Relaxed structures: Ru2CuO6

Films of Ru2CuO6 with (100) faces were cut to different thicknesses. Each has the bulk's composition, and bare surfaces. The in-plane lattice was held at the bulk's, and all atoms relaxed.

The (100) surface of Ru2CuO6 (P42/mnm), 4.5 Å film, relaxed in r2SCAN:
18
Lattice="4.4827 0 0 0 9.1496 0 0 0 17.0693" pbc="T T F"
O 2.879 2.875 6.406
O 2.879 6.275 6.406
O 3.243 0 6.527
Cu 2.345 4.575 7.335
Ru 2.473 1.479 7.446
Ru 2.473 7.67 7.446
O 1.274 0 7.857
O 1.303 3.045 8.163
O 1.303 6.104 8.163
O 3.545 1.53 8.906
O 3.545 7.62 8.906
O 3.516 4.575 9.212
Ru 0.232 3.095 9.624
Ru 0.232 6.054 9.624
Cu 0.104 0 9.734
O 1.002 4.575 10.542
O 0.637 1.7 10.664
O 0.637 7.449 10.664

The (100) surface of Ru2CuO6 (P42/mnm), 4.5 Å film, relaxed in PBEsol:
18
Lattice="4.4802 0 0 0 9.106 0 0 0 17.0693" pbc="T T F"
O 2.887 2.876 6.424
O 2.887 6.23 6.424
O 3.194 0 6.513
Cu 2.379 4.553 7.356
Ru 2.46 1.475 7.453
Ru 2.46 7.631 7.453
O 1.264 0 7.888
O 1.315 3.022 8.167
O 1.315 6.084 8.167
O 3.556 1.531 8.903
O 3.556 7.575 8.903
O 3.504 4.553 9.181
Ru 0.22 3.078 9.616
Ru 0.22 6.028 9.616
Cu 0.139 0 9.714
O 0.646 1.677 10.645
O 0.953 4.553 10.556
O 0.646 7.429 10.645

The (100) surface of Ru2CuO6 (P42/mnm), 6.7 Å film, relaxed in r2SCAN:
27
Lattice="4.4827 0 0 0 9.1496 0 0 0 19.3091" pbc="T T F"
O 2.499 2.807 6.253
O 2.499 6.342 6.253
O 3.201 0 6.673
Ru 2.342 1.52 7.412
Cu 2.127 4.575 7.38
Ru 2.342 7.63 7.412
O 1.193 0 7.834
O 1.244 2.999 8.274
O 1.244 6.15 8.274
O 3.636 4.575 8.74
O 3.522 1.524 8.819
O 3.522 7.625 8.819
Cu 0 0 9.655
Ru 0 3.083 9.655
Ru 0 6.067 9.655
O 0.96 1.524 10.49
O 0.96 7.625 10.49
O 0.847 4.575 10.569
O 3.239 2.999 11.035
O 3.239 6.15 11.035
O 3.29 0 11.475
Ru 2.141 1.52 11.897
Cu 2.355 4.575 11.929
Ru 2.141 7.63 11.897
O 1.281 0 12.636
O 1.984 2.807 13.056
O 1.984 6.342 13.056

The (100) surface of Ru2CuO6 (P42/mnm), 6.7 Å film, relaxed in PBEsol:
27
Lattice="4.4802 0 0 0 9.106 0 0 0 19.3091" pbc="T T F"
O 2.555 2.832 6.284
O 2.555 6.274 6.284
O 3.139 0 6.656
Ru 2.329 1.524 7.429
Cu 2.178 4.553 7.374
Ru 2.329 7.582 7.429
O 1.177 0 7.867
O 1.233 2.98 8.248
O 1.233 6.126 8.248
O 3.521 1.525 8.824
O 3.626 4.553 8.767
O 3.521 7.581 8.824
Cu 0 0 9.655
Ru 0 3.058 9.655
Ru 0 6.048 9.655
O 0.959 1.525 10.485
O 0.855 4.553 10.542
O 0.959 7.581 10.485
O 3.247 2.98 11.061
O 3.247 6.126 11.061
O 3.304 0 11.442
Ru 2.151 1.524 11.881
Cu 2.302 4.553 11.935
Ru 2.151 7.582 11.881
O 1.341 0 12.654
O 1.925 2.832 13.025
O 1.925 6.274 13.025

The (100) surface of Ru2CuO6 (P42/mnm), 9.0 Å film, relaxed in r2SCAN:
36
Lattice="4.4827 0 0 0 9.1496 0 0 0 21.5488" pbc="T T F"
O 2.574 2.821 6.251
O 2.574 6.328 6.251
O 3.227 0 6.645
Ru 2.402 1.527 7.409
Cu 2.232 4.575 7.394
Ru 2.402 7.623 7.409
O 1.27 0 7.925
O 1.321 2.996 8.261
O 1.321 6.154 8.261
O 3.63 1.554 8.749
O 3.63 7.595 8.749
O 3.688 4.575 8.805
Ru 0.087 3.064 9.65
Ru 0.087 6.085 9.65
Cu 0.152 0 9.652
O 1.042 1.589 10.507
O 0.94 4.575 10.528
O 1.042 7.561 10.507
O 3.181 0 11.021
O 3.283 2.986 11.042
O 3.283 6.164 11.042
Ru 2.328 1.51 11.899
Cu 2.393 4.575 11.897
Ru 2.328 7.639 11.899
O 1.447 0 12.744
O 1.388 3.021 12.799
O 1.388 6.129 12.799
O 3.562 1.579 13.288
O 3.562 7.571 13.288
O 3.511 4.575 13.623
Ru 0.161 3.048 14.14
Ru 0.161 6.101 14.14
Cu 4.473 0 14.155
O 0.986 4.575 14.904
O 0.333 1.754 15.298
O 0.333 7.396 15.298

The (100) surface of Ru2CuO6 (P42/mnm), 9.0 Å film, relaxed in PBEsol:
36
Lattice="4.4802 0 0 0 9.106 0 0 0 21.5488" pbc="T T F"
O 2.67 2.85 6.301
O 2.67 6.256 6.301
O 3.132 0 6.579
Ru 2.385 1.523 7.428
Cu 2.286 4.553 7.389
Ru 2.385 7.583 7.428
O 1.25 0 7.955
O 1.301 2.979 8.229
O 1.301 6.127 8.229
O 3.616 1.543 8.758
O 3.681 4.553 8.828
O 3.616 7.563 8.758
Ru 0.079 3.037 9.647
Ru 0.079 6.069 9.647
Cu 0.141 0 9.674
O 1.036 1.587 10.498
O 0.938 4.553 10.498
O 1.036 7.519 10.498
O 3.179 0 11.051
O 3.276 2.966 11.051
O 3.276 6.14 11.051
Ru 2.319 1.516 11.902
Cu 2.381 4.553 11.875
Ru 2.319 7.59 11.902
O 1.441 0 12.721
O 1.376 3.01 12.791
O 1.376 6.096 12.791
O 3.541 1.574 13.319
O 3.541 7.532 13.319
O 3.49 4.553 13.594
Ru 0.144 3.03 14.121
Ru 0.144 6.076 14.121
Cu 0.046 0 14.16
O 0.891 4.553 14.97
O 0.43 1.703 15.248
O 0.43 7.403 15.248
